Relaxed structures from a DFT study of an ordered monolayer of the carboxylic acid C9H18O2 (R-COOH → RCOO* + H*, R = octyl, H* on a surface anion) on bare monoclinic HfO2(-111)

They can include metastable forms, forms that only their symmetry keeps from distorting, and reference structures, such as a clean host or a free molecule. Many lattices were held, and may come from another functional. Learned potentials proposed many of the starting structures, and made any amorphous part.

A slab (18 C, 36 H, 12 Hf and 28 O atoms), relaxed in rev-vdW-DF2 with the first 12 atoms held:
94
Lattice="6.2653 3.6776 0 -5.6051 3.6776 0 0 0 42" pbc="T T F"
O -3.946 3.174 1
O 4.985 4.093 1.448
O -1.22 4.177 1.553
Hf -2.428 2.306 1.904
O 2.559 4.306 1.949
O 1.771 1.988 2.136
Hf 3.791 2.556 2.16
Hf 0.645 3.773 2.445
Hf -5.026 3.994 2.425
O 0.221 5.776 2.943
O -0.571 2.208 3.154
O -3.358 3.061 3.492
O 3.737 2.909 4.125
O 1.034 3.855 4.504
O 0.228 0.268 4.738
Hf -0.121 5.711 5.055
O -1.39 4.098 5.201
Hf -0.282 2.262 5.289
Hf -3.333 3.5 5.48
O -2.213 1.68 5.575
Hf 2.786 3.779 5.749
O 1.78 1.829 6.009
O 1.641 5.604 6.274
O 4.46 2.852 6.629
O -0.235 2.699 7.331
O -2.98 3.627 7.661
O 2.419 3.667 7.862
Hf 1.456 1.721 8.119
O 0.187 0.138 8.257
Hf 1.97 5.677 8.419
Hf 4.509 3.296 8.648
O 0.018 5.08 8.695
Hf -1.254 3.475 8.959
O -2.285 1.591 9.076
O -2.434 5.367 9.431
O 0.485 2.508 9.782
H -2.658 5.345 10.49
O 1.759 6.176 10.492
H 0.483 2.282 10.729
O 5.228 3.228 10.713
O -1.423 3.463 11.177
C 0.722 6.479 11.188
O -2.878 5.051 11.847
C -2.083 4.085 12.084
H 1.145 4.153 12.542
H 2.633 5.086 12.587
C 0.839 6.29 12.677
C 1.624 5.023 13.029
H -4.915 3.508 13.079
H -0.177 6.283 13.104
H -1.526 1.56 13.342
H -0.055 2.529 13.418
C -1.886 3.689 13.537
C -1.07 2.433 13.842
H -2.892 3.614 13.986
H -1.43 4.568 14.031
H 2.056 2.659 14.409
H 3.527 3.62 14.478
C 1.713 4.792 14.532
C 2.507 3.541 14.901
H 0.695 4.719 14.961
H 2.171 5.675 15.018
H 5.624 3.739 15.33
H 0.838 1.025 15.37
C -0.981 2.202 15.357
C -0.188 0.964 15.781
H -2.005 2.13 15.773
H -0.534 3.096 15.832
H -2.693 4.858 16.348
C 2.592 3.32 16.41
H -1.206 5.807 16.382
C 3.378 2.072 16.808
H 1.569 3.255 16.827
H 3.048 4.208 16.885
C -0.116 0.785 17.302
H -3.921 3.257 17.333
H 0.853 5.996 17.304
H 5.122 4.416 17.71
C 1.318 6.897 17.747
H 0.343 1.684 17.756
H -1.827 3.39 18.281
H -0.325 4.33 18.31
C -2.132 5.548 18.32
H 2.453 1.824 18.743
C -1.354 4.291 18.702
H 3.944 2.759 18.777
H 1.691 4.566 19.316
H 3.2 5.502 19.336
C 1.393 6.731 19.268
H -4.401 3.951 19.709
C 2.162 5.483 19.705
H 0.369 6.696 19.68
H -1.292 4.159 19.795
H 2.201 5.398 20.802

A slab (18 C, 36 H, 12 Hf and 28 O atoms), relaxed in rev-vdW-DF2 with the first 12 atoms held:
94
Lattice="6.2653 3.6776 0 -5.6051 3.6776 0 0 0 42" pbc="T T F"
O -3.946 3.174 1
O 4.985 4.093 1.448
O -1.22 4.177 1.553
Hf -2.428 2.306 1.904
O 2.559 4.306 1.949
O 1.771 1.988 2.136
Hf 3.791 2.556 2.16
Hf 0.645 3.773 2.445
Hf -5.026 3.994 2.425
O 0.221 5.776 2.943
O -0.571 2.208 3.154
O -3.358 3.061 3.492
O 3.723 2.899 4.123
O 1.034 3.836 4.504
O 0.242 0.283 4.742
Hf -0.116 5.705 5.039
O -1.389 4.1 5.219
Hf -0.284 2.262 5.299
O -2.216 1.673 5.536
Hf -3.338 3.491 5.493
Hf 2.778 3.793 5.749
O 1.785 1.825 6.098
O 1.618 5.602 6.269
O 4.479 2.881 6.586
O -0.267 2.707 7.352
O -2.975 3.436 7.638
O 2.511 3.791 7.88
Hf 1.404 1.703 8.183
O 0.175 0.127 8.359
Hf 1.984 5.702 8.486
Hf 4.484 3.174 8.587
O 0.057 5.11 8.609
Hf -1.253 3.619 8.943
O -2.398 5.361 9.091
O -2.072 1.542 9.343
O 0.455 2.596 9.846
H -1.977 1.36 10.305
O -3.728 3.323 10.277
H 0.934 3.173 10.477
O 1.863 4.958 10.722
O 4.71 2.924 10.858
O -1.13 4.348 11.094
C 2.207 6.115 11.144
C -1.098 5.537 11.55
H 1.587 1.276 12.335
H -0.009 0.542 12.372
C -3.995 2.805 12.591
C -4.618 4.182 12.847
H -2.924 2.82 12.873
H 2.635 3.343 13.101
H 4.192 4.163 13.146
C -1.268 5.685 13.061
H 1.787 5.694 13.185
H -1.798 4.79 13.425
C 3.648 3.288 13.541
H -0.254 5.626 13.501
H -0.842 2.103 14.169
H 0.701 2.952 14.195
C 0.87 0.795 14.337
C 0.154 2.106 14.652
H -5.276 3.642 14.83
H -3.728 4.479 14.799
C 3.564 3.374 15.072
H 1.835 4.67 15.169
H 3.376 5.528 15.185
H 3.043 2.481 15.464
H 4.586 3.329 15.496
C 2.861 4.634 15.584
H -1.743 3.609 16.054
H -0.213 4.483 16.089
C -0.002 2.329 16.153
C -0.74 3.612 16.523
H -0.531 1.463 16.594
H 0.999 2.333 16.626
C 2.775 4.751 17.109
H 1.036 6.04 17.133
H -3.697 3.229 17.157
H 2.26 3.865 17.523
H 3.794 4.732 17.54
C 2.053 6.02 17.571
C -0.884 3.802 18.033
H -2.637 5.095 17.972
H -1.097 5.97 18.015
C -1.622 5.085 18.405
H -1.409 2.928 18.458
H 0.12 3.8 18.495
H 5.793 3.781 19.13
C 1.946 6.162 19.091
H 1.071 0.981 19.162
H -3.305 2.472 19.532
C -5.05 3.756 19.527
H -1.721 5.204 19.496
H 1.429 5.278 19.506
H -5.116 3.829 20.624

A slab (18 C, 36 H, 12 Hf and 28 O atoms), relaxed in rev-vdW-DF2 with the first 12 atoms held:
94
Lattice="6.2653 3.6776 0 -5.6051 3.6776 0 0 0 42" pbc="T T F"
O -3.946 3.174 1
O 4.985 4.093 1.448
O -1.22 4.177 1.553
Hf -2.428 2.306 1.904
O 2.559 4.306 1.949
O 1.771 1.988 2.136
Hf 3.791 2.556 2.16
Hf 0.645 3.773 2.445
Hf -5.026 3.994 2.425
O 0.221 5.776 2.943
O -0.571 2.208 3.154
O -3.358 3.061 3.492
O 3.726 2.893 4.121
O 1.031 3.836 4.506
O 0.241 0.281 4.738
Hf -0.117 5.707 5.04
O -1.385 4.1 5.238
Hf -0.28 2.259 5.316
O -2.22 1.679 5.544
Hf -3.334 3.494 5.484
Hf 2.786 3.787 5.738
O 1.797 1.821 6.071
O 1.624 5.605 6.255
O 4.492 2.896 6.59
O -0.274 2.65 7.365
O -2.986 3.474 7.685
O 2.48 3.745 7.85
Hf 1.458 1.709 8.172
O 0.201 0.131 8.349
Hf 1.935 5.682 8.428
Hf 4.485 3.184 8.608
O 0.018 5.081 8.576
Hf -1.261 3.581 8.981
O -2.369 5.363 9.209
O -2.305 1.54 9.357
O 0.51 2.612 9.792
H -2.267 1.563 10.341
O 1.645 5.936 10.519
H 0.769 2.362 10.702
O 5.184 3.162 10.696
O -1.661 3.454 11.093
C 0.629 6.336 11.203
O -3.401 4.724 11.83
C -2.427 3.981 12.029
H 0.929 4.019 12.628
H 2.451 4.901 12.622
C 0.706 6.167 12.69
H -5.031 3.38 13.079
C 1.445 4.888 13.075
H -0.32 6.196 13.093
H -1.8 1.476 13.326
H -0.279 2.364 13.289
C -2.046 3.633 13.473
C -1.273 2.341 13.769
H -1.468 4.498 13.853
H -2.985 3.65 14.054
H 1.823 2.558 14.486
H 3.331 3.465 14.487
C 1.566 4.702 14.58
C 2.324 3.43 14.946
H 0.558 4.679 15.04
H 2.072 5.58 15.023
H 0.644 0.88 15.282
C -1.124 2.138 15.287
H 5.39 3.66 15.301
C -0.373 0.874 15.719
H -2.132 2.125 15.746
H -0.618 3.021 15.721
H -2.899 4.761 16.393
H -1.384 5.663 16.375
C 2.455 3.23 16.452
C 3.213 1.962 16.834
H 1.446 3.207 16.906
H 2.958 4.11 16.897
C -0.271 0.726 17.243
H -4.112 3.142 17.277
H 0.634 5.928 17.291
H 0.227 1.618 17.666
H 4.976 4.401 17.675
C 1.132 6.824 17.705
H -2.009 3.28 18.298
H -0.483 4.181 18.284
C -2.257 5.444 18.342
C -1.501 4.168 18.706
H 2.341 1.751 18.797
H 3.857 2.645 18.779
C 1.225 6.691 19.229
H 1.472 4.521 19.33
H 3.002 5.42 19.302
H -4.543 3.909 19.643
C 1.97 5.436 19.687
H 0.206 6.691 19.656
H -1.411 4.035 19.796
H 2.024 5.38 20.786

A slab (9 C, 18 H, 12 Hf and 26 O atoms), relaxed in rev-vdW-DF2 with the first 12 atoms held:
65
Lattice="6.2653 3.6776 0 -5.6051 3.6776 0 0 0 42" pbc="T T F"
O -3.946 3.174 1
O 4.985 4.093 1.448
O -1.22 4.177 1.553
Hf -2.428 2.306 1.904
O 2.559 4.306 1.949
O 1.771 1.988 2.136
Hf 3.791 2.556 2.16
Hf 0.645 3.773 2.445
Hf -5.026 3.994 2.425
O 0.221 5.776 2.943
O -0.571 2.208 3.154
O -3.358 3.061 3.492
O 3.73 2.894 4.127
O 1.033 3.852 4.504
O 0.229 0.272 4.737
Hf -0.109 5.702 5.03
O -1.385 4.099 5.223
Hf -0.287 2.256 5.313
Hf -3.34 3.502 5.489
O -2.223 1.673 5.566
Hf 2.76 3.786 5.746
O 1.782 1.817 6.048
O 1.623 5.615 6.285
O 4.494 2.876 6.6
O -0.235 2.694 7.344
O -3.002 3.579 7.659
O 2.393 3.678 7.825
Hf 1.48 1.723 8.199
Hf 4.511 3.224 8.545
O -5.363 3.789 8.51
Hf 2.035 5.657 8.467
Hf -1.276 3.527 8.935
O 0.09 5.098 8.852
O -2.197 1.508 8.972
O -2.351 5.416 9.278
O 0.432 2.545 9.86
O 2.179 5.931 10.632
H 0.861 2.915 10.652
O -2.104 3.274 10.939
C -3.039 2.502 11.328
H 3.439 3.536 11.531
H 5.031 4.314 11.653
C 4.108 4.087 12.222
H -1.236 5.069 12.191
H 0.358 5.803 12.269
H -0.248 2.853 12.641
C 3.431 5.417 12.611
H 1.375 3.523 12.797
C -0.528 5.556 12.884
H 0.77 0.54 12.999
H 2.468 5.23 13.108
H -2.186 2.312 13.29
H -3.218 4.878 13.281
C 4.45 3.174 13.399
C 0.463 3.272 13.375
C 1.432 0.961 13.774
H 3.537 2.954 13.981
C -0.131 4.553 13.966
H 5.138 3.69 14.091
C 0.812 2.204 14.409
H -3.98 3.851 14.52
H -1.018 4.293 14.578
H 0.593 5.013 14.667
H -0.103 1.927 14.966
H 1.504 2.627 15.162

A slab (9 C, 18 H, 12 Hf and 26 O atoms), relaxed in rev-vdW-DF2 with the first 12 atoms held:
65
Lattice="6.2653 3.6776 0 -5.6051 3.6776 0 0 0 42" pbc="T T F"
O -3.946 3.174 1
O 4.985 4.093 1.448
O -1.22 4.177 1.553
Hf -2.428 2.306 1.904
O 2.559 4.306 1.949
O 1.771 1.988 2.136
Hf 3.791 2.556 2.16
Hf 0.645 3.773 2.445
Hf -5.026 3.994 2.425
O 0.221 5.776 2.943
O -0.571 2.208 3.154
O -3.358 3.061 3.492
O 3.734 2.904 4.125
O 1.034 3.855 4.503
O 0.229 0.274 4.739
Hf -0.111 5.705 5.032
O -1.388 4.099 5.202
Hf -0.287 2.261 5.311
Hf -3.339 3.505 5.488
O -2.217 1.674 5.578
Hf 2.761 3.789 5.743
O 1.785 1.824 6.039
O 1.626 5.616 6.282
O 4.474 2.852 6.606
O -0.224 2.736 7.339
O -2.977 3.58 7.652
O 2.4 3.699 7.828
Hf 1.486 1.732 8.174
O 0.218 0.139 8.358
Hf 4.509 3.242 8.55
Hf 2.045 5.685 8.457
Hf -1.258 3.533 8.947
O 0.116 5.125 8.928
O -2.213 1.512 9.037
O -2.35 5.413 9.26
O 0.451 2.528 9.861
O -4.116 2.75 10.504
H 0.911 3.001 10.578
O -2.007 3.408 10.99
C -3.245 3.284 11.274
H -0.122 6.5 11.688
H -0.741 0.895 11.966
H 2.857 2.914 12.045
H 1.726 1.305 12.222
H 2.895 4.637 12.422
C 5.562 3.593 12.479
C -3.716 3.937 12.542
H 0.274 2.639 12.821
C 2.997 3.635 12.875
H 0.244 4.386 12.982
C -4.979 3.434 13.234
H -2.866 3.975 13.238
C 0.477 3.457 13.533
C 4.398 3.463 13.46
H 1.418 6.06 13.536
C 1.942 3.436 13.967
H -1.152 6.15 13.952
H 0.546 0.326 14.179
H 4.53 4.206 14.27
H -1.506 3.211 14.446
H 2.14 2.474 14.479
C -0.451 3.315 14.741
H 2.096 4.211 14.744
H -0.186 2.424 15.334
H -0.37 4.189 15.409

A slab (9 C, 18 H, 12 Hf and 26 O atoms), relaxed in rev-vdW-DF2 with the first 12 atoms held:
65
Lattice="6.2653 3.6776 0 -5.6051 3.6776 0 0 0 42" pbc="T T F"
O -3.946 3.174 1
O 4.985 4.093 1.448
O -1.22 4.177 1.553
Hf -2.428 2.306 1.904
O 2.559 4.306 1.949
O 1.771 1.988 2.136
Hf 3.791 2.556 2.16
Hf 0.645 3.773 2.445
Hf -5.026 3.994 2.425
O 0.221 5.776 2.943
O -0.571 2.208 3.154
O -3.358 3.061 3.492
O 3.736 2.911 4.123
O 1.035 3.858 4.502
O 0.229 0.277 4.74
Hf -0.109 5.707 5.03
O -1.39 4.102 5.187
Hf -0.287 2.268 5.315
Hf -3.337 3.514 5.488
O -2.213 1.678 5.594
Hf 2.762 3.79 5.74
O 1.779 1.832 6.042
O 1.629 5.617 6.283
O 4.466 2.841 6.598
O -0.207 2.784 7.342
O -2.97 3.589 7.637
O 2.413 3.703 7.829
Hf 1.489 1.737 8.187
O 0.204 0.151 8.313
Hf 2.044 5.699 8.441
Hf 4.502 3.243 8.538
O 0.123 5.146 8.924
Hf -1.259 3.545 8.951
O -2.21 1.517 9.065
O -2.339 5.404 9.264
O 0.453 2.556 9.853
O -4 2.959 10.381
H 0.329 2.076 10.69
O -1.912 3.391 11.094
C -3.147 3.189 11.311
H 0.663 7.34 11.822
C -3.699 3.197 12.72
H 4.014 3.486 12.799
C -5.123 3.777 12.81
H 0.531 1.184 13.024
H 2.542 5.811 13.023
H -2.987 3.702 13.39
H 0.251 5.67 13.614
H 1.676 3.302 13.749
C 4.422 3.59 13.825
C 0.255 6.754 13.838
H 4.414 4.672 14.054
H -0.699 3.037 14.636
H -2.075 5.448 14.568
C 3.511 2.851 14.804
C 2.065 3.345 14.787
H 0.681 6.859 14.856
H 2.037 4.413 15.078
H 1.173 1.482 15.414
C 1.138 2.549 15.704
C -0.306 3.049 15.667
H 3.917 2.945 15.83
H -0.375 4.086 16.032
H -0.971 2.428 16.289
H 1.522 2.594 16.74
